Relaxed surfaces of TaAl4N5 (P3m1)

Miller indices refer to the conventional cell with roughly a = 3.1 Å, c = 12.8 Å. A slab's termination, or an adsorbate's site, needn't be the most stable one. Unless it was free, the lattice is the bulk crystal's, which may come from another functional.

A (01-11) slab (16 Al, 20 N and 4 Ta atoms), relaxed in r2SCAN with the first 16 atoms held:
40
Lattice="3.0714 0 0 -1.5357 13.131 0 0 0 25.1182" pbc="T T F"
Al 1.536 8.533 10.703
N 1.536 6.712 11.079
Al 0 11.175 11.061
N 0 9.358 11.437
Ta 0 0.468 11.465
Al 1.536 3.602 11.723
N 1.536 1.794 12.097
Al 0 6.242 12.082
N 0 4.421 12.459
N 0 12.203 12.66
Al 0 9.072 13.307
N 0 7.25 13.684
Al 1.536 11.714 13.666
N 1.536 9.897 14.042
Ta 1.536 1.007 14.07
Al 0 4.141 14.327
N 0 11.41 7.667
Al 1.536 10.669 8.194
Al 0 7.91 8.302
N 0 6.173 8.505
N 1.536 8.848 8.72
Ta 0 12.941 9.024
N 0 1.22 9.161
Al 0 2.997 9.321
Al 1.536 5.722 9.386
N 1.536 3.856 9.804
N 1.536 11.711 10.114
N 0 2.326 14.665
Al 1.536 6.781 14.69
N 1.536 4.936 15.045
N 1.536 12.899 15.138
Al 1.536 9.777 16.021
N 1.536 7.86 16.329
Al 0 12.361 16.494
Ta 0 1.673 16.613
N 0 10.577 16.552
Al 1.536 4.675 17.032
Al 0 7.171 17.098
N 1.536 2.747 17.203
N 0 5.487 17.582

A (11-20) slab (28 Al, 35 N and 7 Ta atoms), relaxed in r2SCAN:
70
Lattice="5.3199 0 0 0 12.8588 0 0 0 24.1143" pbc="T T F"
Al 4.364 10.863 7.225
N 2.578 1.303 7.438
N 4.456 3.813 7.434
N 2.67 6.372 7.429
N 4.362 9.021 7.466
Ta 1.148 0.063 7.609
Al 2.859 3.048 7.627
Al 4.267 5.568 7.587
Al 2.813 8.14 7.585
N 2.602 11.482 7.679
N 5.312 1.24 8.892
Al 0.046 3.124 8.904
Al 1.754 5.678 8.892
N 5.303 6.32 8.932
Al 5.267 8.217 8.865
Ta 3.556 0.147 9.039
N 1.801 3.785 8.952
N 1.732 8.773 8.982
Al 1.73 10.6 9.001
N 0.008 11.417 9.118
Ta 0.862 0.089 10.538
N 2.668 1.26 10.515
Al 2.685 3.13 10.527
N 4.471 3.75 10.494
Al 4.433 5.632 10.503
N 2.64 6.254 10.507
Al 2.633 8.118 10.52
N 4.408 8.769 10.52
Al 4.405 10.616 10.511
N 2.643 11.354 10.547
Ta 3.55 0.089 12.057
N 5.307 1.268 12.057
Al 0.014 3.113 12.057
N 1.794 3.748 12.057
Al 1.771 5.617 12.057
N 5.311 6.259 12.057
Al 5.291 8.125 12.057
N 1.745 8.788 12.057
Al 1.746 10.642 12.057
N 5.287 11.352 12.057
Ta 0.862 0.089 13.576
N 2.668 1.26 13.6
Al 2.685 3.13 13.588
N 4.471 3.75 13.621
Al 4.433 5.632 13.611
N 2.64 6.254 13.607
Al 2.633 8.118 13.594
N 4.408 8.769 13.594
Al 4.405 10.616 13.604
N 2.643 11.354 13.567
N 0.008 11.417 14.996
Ta 3.556 0.147 15.076
N 1.732 8.773 15.132
Al 1.73 10.6 15.113
N 5.312 1.24 15.223
Al 0.046 3.124 15.21
N 1.801 3.785 15.162
Al 1.754 5.678 15.223
N 5.303 6.32 15.182
Al 5.267 8.217 15.249
N 2.602 11.482 16.436
Ta 1.148 0.063 16.505
Al 2.859 3.048 16.487
Al 4.267 5.568 16.527
Al 2.813 8.14 16.53
N 4.362 9.021 16.648
N 2.578 1.303 16.676
N 4.456 3.813 16.681
N 2.67 6.372 16.686
Al 4.364 10.863 16.89

A (10-10) slab (16 Al, 20 N and 4 Ta atoms), relaxed in r2SCAN with the first 15 atoms held:
40
Lattice="3.0714 0 0 0 12.8588 0 0 0 24.6531" pbc="T T F"
N 0 1.282 10.997
Al 0 3.128 10.997
N 0 6.303 10.997
Al 0 8.163 10.997
N 0 11.361 10.997
N 1.536 3.78 11.883
Al 1.536 5.64 11.883
N 1.536 8.823 11.883
Al 1.536 10.678 11.883
Ta 0 0.111 12.77
N 1.536 1.282 13.657
Al 1.536 3.128 13.657
N 1.536 6.303 13.657
Al 1.536 8.163 13.657
N 1.536 11.361 13.657
Ta 0 12.83 7.621
N 1.536 1.286 8.177
N 1.536 6.291 8.373
Al 1.536 8.049 8.403
N 1.536 11.468 8.439
Al 1.536 3.022 8.574
Al 0 5.695 9.137
N 0 3.774 9.18
N 0 8.824 9.167
Al 0 10.659 9.162
Ta 1.536 0.133 10.133
N 0 3.779 14.514
Al 0 5.634 14.519
N 0 8.803 14.52
Al 0 10.646 14.536
Ta 1.536 0.294 15.429
N 0 1.319 16.169
N 0 6.349 16.347
N 0 11.41 16.283
Al 0 3.162 16.418
Al 0 8.223 16.422
Al 1.536 5.547 16.978
Al 1.536 10.61 16.993
N 1.536 3.821 17.152
N 1.536 8.873 17.166

A (11-21) slab (28 Al, 35 N and 7 Ta atoms), relaxed in r2SCAN with the first 26 atoms held:
70
Lattice="5.3199 0 0 2.6599 12.9502 0 0 0 25.3833" pbc="T T F"
Al 2.66 2.559 10.857
N 4.433 3.207 10.935
Al 4.433 5.054 11.155
N 2.66 5.713 11.234
Al 2.66 7.559 11.455
N 4.433 8.214 11.533
Al 4.433 10.056 11.753
N 2.66 10.734 11.834
Ta 6.207 12.332 12.025
N 5.32 0.544 12.163
Al 5.32 2.377 12.382
N 1.773 3.025 12.46
Al 1.773 4.872 12.68
N 5.32 5.53 12.759
Al 5.32 7.377 12.979
N 1.773 8.032 13.058
Al 7.093 9.874 13.278
N 5.32 10.552 13.359
Ta 3.547 12.15 13.55
N 2.66 0.362 13.688
Al 2.66 2.195 13.907
N 4.433 2.843 13.985
Al 4.433 4.69 14.205
N 2.66 5.348 14.284
Al 2.66 7.195 14.504
N 4.433 7.85 14.583
N 2.57 0.985 7.593
Ta 3.651 12.856 7.724
N 4.432 3.558 7.886
Al 2.856 2.721 7.994
Al 4.265 5.29 8.246
N 2.67 6.111 8.176
Al 2.826 7.837 8.548
N 4.401 8.666 8.506
Al 4.413 10.473 8.535
N 2.64 11.261 8.886
Ta 6.169 12.68 9.049
N 5.297 0.912 9.143
Al 5.344 2.764 9.3
N 1.794 3.378 9.371
Al 1.767 5.267 9.558
N 5.315 5.896 9.669
Al 5.304 7.79 9.846
N 1.761 8.398 9.981
Al 7.09 10.24 10.15
N 5.322 10.973 10.355
Ta 3.538 12.507 10.55
N 2.661 0.73 10.679
Al 4.424 9.663 14.789
N 2.642 10.408 14.858
Ta 6.177 11.998 15.046
N 5.292 0.175 15.262
Al 5.348 2.036 15.481
N 1.791 2.669 15.538
Al 1.775 4.54 15.806
N 5.329 5.188 15.84
Al 5.347 7.065 16.118
N 1.797 7.718 16.157
N 5.353 10.198 16.315
Ta 3.679 11.86 16.448
Al 7.12 9.599 16.487
Al 2.854 1.755 16.754
N 5.233 12.943 16.766
N 4.446 2.514 17.032
Al 4.286 4.278 17.09
N 2.682 5.043 17.346
Al 2.848 6.806 17.4
N 4.45 7.571 17.662
Al 4.376 9.354 17.707
N 2.903 10.361 17.724
